Relaxed surfaces of Fe3Cu3Ga2Te8 (P-4)

Miller indices refer to the conventional cell with roughly a = 6.0 Å, c = 12.1 Å. A slab's termination, or an adsorbate's site, needn't be the most stable one. Unless it was free, the lattice is the bulk crystal's, which may come from another functional.

A (111) slab (18 Cu, 18 Fe, 12 Ga and 48 Te atoms), relaxed in r2SCAN with the first 40 atoms held:
96
Lattice="8.4976 0 0 0 25.5894 0 0 0 25.7902" pbc="T T F"
Te 2.171 7.13 10.615
Te 6.326 7.12 10.645
Te 2.078 19.915 10.645
Te 6.42 19.925 10.615
Cu 2.124 2.172 11.139
Fe 6.373 2.169 11.138
Fe 2.124 14.964 11.138
Cu 6.373 14.966 11.139
Te 4.233 3.569 11.581
Te 8.482 16.364 11.581
Te 0.016 3.538 11.669
Te 4.264 16.332 11.669
Fe 0 11.384 12.129
Ga 4.249 11.384 12.129
Ga 0 24.178 12.129
Fe 4.249 24.178 12.129
Te 2.148 0.057 12.623
Te 6.396 12.852 12.623
Te 6.35 0.043 12.665
Te 2.101 12.837 12.665
Fe 2.124 7.803 13.121
Cu 6.373 7.801 13.12
Cu 2.124 20.596 13.12
Fe 6.373 20.598 13.121
Te 4.271 9.21 13.641
Te 8.475 9.225 13.597
Te 0.022 22.004 13.641
Te 4.227 22.02 13.597
Cu 0 4.281 14.133
Ga 4.249 4.281 14.133
Ga 0 17.076 14.133
Cu 4.249 17.076 14.133
Te 6.42 5.719 14.623
Te 2.171 18.514 14.623
Te 2.078 5.709 14.652
Te 6.326 18.504 14.652
Fe 2.124 0.758 15.145
Cu 6.373 0.761 15.146
Cu 2.124 13.556 15.146
Fe 6.373 13.553 15.145
Te 4.513 4.83 7.582
Te 0.265 17.625 7.582
Te 0.342 4.746 7.746
Te 4.591 17.541 7.746
Cu 6.6 3.618 8.252
Cu 2.351 16.413 8.252
Te 6.59 1.133 8.717
Te 2.281 1.29 8.664
Te 2.341 13.927 8.717
Te 6.53 14.084 8.664
Fe 2.591 3.918 8.979
Fe 6.84 16.713 8.979
Te 0.014 10.344 9.578
Te 4.551 10.676 9.639
Te 4.263 23.139 9.578
Te 0.302 23.471 9.639
Ga 4.365 0.145 9.865
Ga 0.116 12.94 9.865
Cu 4.248 5.668 9.992
Cu 2.337 9.567 10.027
Cu 0 18.463 9.992
Cu 6.586 22.361 10.027
Ga 8.486 5.726 10.117
Ga 4.237 18.52 10.117
Fe 0.186 0.625 10.241
Fe 4.435 13.419 10.241
Fe 6.589 9.629 11.262
Fe 2.34 22.423 11.262
Te 4.272 2.138 15.644
Te 8.472 2.159 15.573
Te 0.024 14.932 15.644
Te 4.224 14.954 15.573
Fe 4.211 10.031 16.166
Ga 8.483 10 16.204
Ga 4.234 22.795 16.204
Fe 8.46 22.826 16.166
Te 2.116 11.465 16.67
Te 6.326 11.461 16.697
Te 2.078 24.256 16.697
Te 6.365 24.26 16.67
Fe 6.324 6.547 17.138
Fe 2.075 19.342 17.138
Cu 2.042 6.376 17.161
Cu 6.291 19.171 17.161
Te 4.174 7.864 17.455
Te 8.422 20.659 17.455
Ga 0.053 3.644 17.704
Cu 4.17 3.625 17.669
Te 8.486 7.869 17.688
Ga 4.302 16.439 17.704
Cu 8.419 16.419 17.669
Te 4.237 20.664 17.688
Te 6.308 4.489 18.722
Te 2.059 17.283 18.722
Te 2.149 4.451 18.878
Te 6.397 17.246 18.878

A (111) slab with CO added as an adsorbate (1 C, 18 Cu, 18 Fe, 12 Ga, 1 O and 48 Te atoms, net moment 2.2 μB), relaxed in r2SCAN with the first 48 atoms held:
98
Lattice="8.4976 0 0 0 25.5894 0 0 0 25.7902" pbc="T T F"
Te 2.149 4.451 5.662
Te 6.397 17.246 5.662
Te 6.308 4.489 5.818
Te 2.059 17.283 5.818
Ga 0.053 3.644 6.836
Ga 4.302 16.439 6.836
Cu 4.17 3.625 6.871
Te 8.486 7.869 6.853
Cu 8.419 16.419 6.871
Te 4.237 20.664 6.853
Te 4.174 7.864 7.085
Te 8.422 20.659 7.085
Cu 2.042 6.376 7.379
Fe 6.324 6.547 7.402
Cu 6.291 19.171 7.379
Fe 2.075 19.342 7.402
Te 6.326 11.461 7.843
Te 2.078 24.256 7.843
Te 2.116 11.465 7.87
Te 6.365 24.26 7.87
Ga 8.483 10 8.336
Ga 4.234 22.795 8.336
Fe 4.211 10.031 8.374
Fe 8.46 22.826 8.374
Te 4.272 2.138 8.896
Te 0.024 14.932 8.896
Te 8.472 2.159 8.967
Te 4.224 14.954 8.967
Fe 2.124 0.758 9.395
Cu 6.373 0.761 9.394
Cu 2.124 13.556 9.394
Fe 6.373 13.553 9.395
Te 2.078 5.709 9.888
Te 6.42 5.719 9.917
Te 2.171 18.514 9.917
Te 6.326 18.504 9.888
Cu 0 4.281 10.407
Ga 4.249 4.281 10.407
Ga 0 17.076 10.407
Cu 4.249 17.076 10.407
Te 4.271 9.21 10.899
Te 8.475 9.225 10.943
Te 0.022 22.004 10.899
Te 4.227 22.02 10.943
Fe 2.124 7.803 11.419
Cu 6.373 7.801 11.42
Cu 2.124 20.596 11.42
Fe 6.373 20.598 11.419
Te 2.021 12.84 11.84
Te 2.237 0.008 11.93
Te 6.274 0.057 11.868
Te 6.495 12.777 11.887
Ga 4.241 11.441 12.334
Ga 8.466 24.214 12.339
Fe 0.064 11.29 12.748
Fe 4.323 24.086 12.747
Te 8.479 3.506 12.832
Te 4.249 16.243 12.83
Te 4.246 3.459 12.966
Te 8.489 16.258 12.965
Fe 6.544 9.54 13.385
Cu 6.348 14.866 13.442
Fe 2.353 22.267 13.385
Cu 2.066 2.131 13.462
Fe 2.137 14.887 13.488
Fe 6.423 2.077 13.564
Te 6.55 19.703 13.845
Te 2.271 7.016 13.877
Te 6.289 7.006 13.924
Te 2.063 19.725 13.882
Fe 0.215 0.466 14.296
Fe 4.381 13.424 14.312
Ga 0.026 5.684 14.377
Cu 2.242 9.48 14.425
Ga 4.299 18.436 14.429
Cu 6.544 22.154 14.403
Cu 4.288 5.512 14.572
Cu 0.05 18.227 14.638
Ga 4.416 0.023 14.831
Te 4.444 10.662 14.824
Ga 0.051 12.933 14.766
Te 0.251 23.334 14.812
Te 8.463 10.253 15.129
Te 4.28 22.957 15.115
Fe 2.616 3.793 15.557
Te 6.672 0.976 15.931
Te 2.282 1.171 15.9
Te 2.277 13.942 15.911
Te 6.442 14.034 15.917
Cu 6.646 3.488 16.274
Cu 2.17 16.425 16.344
Te 0.371 4.679 16.747
Fe 6.737 16.515 16.734
Te 4.378 17.631 16.877
Te 4.544 4.673 16.972
Te 0.282 17.873 17.126
C 6.648 16.05 18.386
O 6.585 15.728 19.491

A (111) slab with CO added as an adsorbate (1 C, 18 Cu, 18 Fe, 12 Ga, 1 O and 48 Te atoms, net moment 1.9 μB), relaxed in r2SCAN with the first 48 atoms held:
98
Lattice="8.4976 0 0 0 25.5894 0 0 0 25.7902" pbc="T T F"
Te 4.513 4.83 6.332
Te 0.265 17.625 6.332
Te 0.342 4.746 6.496
Te 4.591 17.541 6.496
Cu 6.6 3.618 7.002
Cu 2.351 16.413 7.002
Te 2.281 1.29 7.414
Te 6.53 14.084 7.414
Te 6.59 1.133 7.467
Te 2.341 13.927 7.467
Fe 2.591 3.918 7.729
Fe 6.84 16.713 7.729
Te 0.014 10.344 8.328
Te 4.263 23.139 8.328
Te 4.551 10.676 8.389
Te 0.302 23.471 8.389
Ga 4.365 0.145 8.615
Ga 0.116 12.94 8.615
Cu 4.248 5.668 8.742
Cu 0 18.463 8.742
Cu 2.337 9.567 8.777
Cu 6.586 22.361 8.777
Ga 8.486 5.726 8.867
Ga 4.237 18.52 8.867
Fe 0.186 0.625 8.991
Fe 4.435 13.419 8.991
Te 2.171 7.13 9.365
Te 6.326 7.12 9.395
Te 2.078 19.915 9.395
Te 6.42 19.925 9.365
Cu 2.124 2.172 9.889
Fe 6.373 2.169 9.888
Fe 2.124 14.964 9.888
Cu 6.373 14.966 9.889
Fe 6.589 9.629 10.012
Fe 2.34 22.423 10.012
Te 4.233 3.569 10.331
Te 8.482 16.364 10.331
Te 0.016 3.538 10.419
Te 4.264 16.332 10.419
Fe 0 11.384 10.879
Ga 4.249 11.384 10.879
Ga 0 24.178 10.879
Fe 4.249 24.178 10.879
Te 6.35 0.043 11.415
Te 2.148 0.057 11.373
Te 2.101 12.837 11.415
Te 6.396 12.852 11.373
Fe 2.12 7.833 11.846
Cu 2.102 20.599 11.849
Cu 6.334 7.82 11.851
Fe 6.398 20.52 11.851
Te 4.257 21.972 12.291
Te 8.445 9.246 12.371
Te 8.485 21.982 12.409
Te 4.25 9.246 12.467
Ga 4.155 4.332 12.887
Cu 8.469 4.284 12.878
Cu 4.217 17.037 12.889
Ga 8.439 17.103 12.9
Te 6.379 5.733 13.334
Te 2.152 18.515 13.332
Te 2.008 5.762 13.379
Te 6.271 18.486 13.427
Cu 2.089 13.467 13.949
Cu 6.319 0.631 13.957
Fe 6.367 13.525 13.961
Fe 2.083 0.728 14.202
Te 8.391 2.131 14.264
Te 4.191 14.91 14.318
Te 4.281 2.146 14.363
Te 0.016 14.926 14.378
Ga 4.309 22.615 14.896
Fe 8.346 22.687 14.934
Ga 8.443 10.01 14.977
Fe 4.191 10.069 14.974
Te 2.062 23.918 15.27
Te 2.072 11.452 15.511
Te 6.31 11.474 15.542
Te 6.311 24.184 15.498
C 2.05 1.001 15.918
Cu 2.019 6.476 15.868
Fe 6.296 6.544 15.859
Fe 2.056 19.26 15.873
Cu 6.271 19.032 15.968
Te 4.171 7.889 16.232
Te 8.387 20.539 16.242
Ga 0.031 3.668 16.391
Cu 4.22 3.699 16.35
Te 8.439 7.882 16.448
Cu 8.386 16.361 16.433
Ga 4.274 16.363 16.467
Te 4.229 20.552 16.456
O 2.014 1.159 17.062
Te 2.15 4.536 17.515
Te 6.323 4.524 17.486
Te 2.035 17.221 17.479
Te 6.365 17.118 17.686

A (111) slab (18 Cu, 18 Fe, 12 Ga and 48 Te atoms), relaxed in r2SCAN with the first 48 atoms held:
96
Lattice="8.4976 0 0 0 25.5894 0 0 0 25.7902" pbc="T T F"
Te 4.513 4.83 6.332
Te 0.265 17.625 6.332
Te 0.342 4.746 6.496
Te 4.591 17.541 6.496
Cu 6.6 3.618 7.002
Cu 2.351 16.413 7.002
Te 2.281 1.29 7.414
Te 6.53 14.084 7.414
Te 6.59 1.133 7.467
Te 2.341 13.927 7.467
Fe 2.591 3.918 7.729
Fe 6.84 16.713 7.729
Te 0.014 10.344 8.328
Te 4.263 23.139 8.328
Te 4.551 10.676 8.389
Te 0.302 23.471 8.389
Ga 4.365 0.145 8.615
Ga 0.116 12.94 8.615
Cu 4.248 5.668 8.742
Cu 0 18.463 8.742
Cu 2.337 9.567 8.777
Cu 6.586 22.361 8.777
Ga 8.486 5.726 8.867
Ga 4.237 18.52 8.867
Fe 0.186 0.625 8.991
Fe 4.435 13.419 8.991
Te 2.171 7.13 9.365
Te 6.326 7.12 9.395
Te 2.078 19.915 9.395
Te 6.42 19.925 9.365
Cu 2.124 2.172 9.889
Fe 6.373 2.169 9.888
Fe 2.124 14.964 9.888
Cu 6.373 14.966 9.889
Fe 6.589 9.629 10.012
Fe 2.34 22.423 10.012
Te 4.233 3.569 10.331
Te 8.482 16.364 10.331
Te 0.016 3.538 10.419
Te 4.264 16.332 10.419
Fe 0 11.384 10.879
Ga 4.249 11.384 10.879
Ga 0 24.178 10.879
Fe 4.249 24.178 10.879
Te 6.35 0.043 11.415
Te 2.148 0.057 11.373
Te 2.101 12.837 11.415
Te 6.396 12.852 11.373
Fe 2.122 7.806 11.859
Cu 6.338 7.825 11.85
Cu 2.089 20.619 11.851
Fe 6.374 20.599 11.859
Te 8.455 9.241 12.371
Te 4.206 22.034 12.368
Te 4.247 9.239 12.465
Te 0 22.035 12.465
Ga 4.176 4.328 12.901
Cu 8.467 4.259 12.893
Cu 4.216 17.053 12.894
Ga 8.423 17.123 12.902
Te 6.393 5.738 13.33
Te 2.143 18.532 13.333
Te 2.014 5.737 13.404
Te 6.261 18.532 13.406
Fe 2.113 0.722 13.968
Cu 6.326 0.677 13.952
Cu 2.08 13.469 13.954
Fe 6.36 13.516 13.969
Te 8.435 2.121 14.317
Te 4.186 14.918 14.319
Te 4.253 2.143 14.378
Te 0.004 14.936 14.377
Fe 4.183 10.032 14.985
Ga 8.451 9.978 14.988
Ga 4.2 22.765 14.986
Fe 8.431 22.827 14.986
Te 2.072 11.44 15.506
Te 6.309 11.442 15.531
Te 2.061 24.234 15.526
Te 6.317 24.234 15.5
Cu 2.012 6.359 15.927
Fe 6.294 6.528 15.862
Cu 6.254 19.156 15.928
Fe 2.043 19.317 15.865
Te 4.145 7.839 16.227
Te 8.391 20.632 16.224
Ga 0.024 3.623 16.433
Cu 4.133 3.614 16.409
Ga 4.265 16.404 16.445
Cu 8.379 16.406 16.409
Te 8.451 7.841 16.457
Te 4.194 20.633 16.463
Te 6.28 4.477 17.452
Te 2.025 17.268 17.458
Te 2.112 4.425 17.632
Te 6.356 17.22 17.625
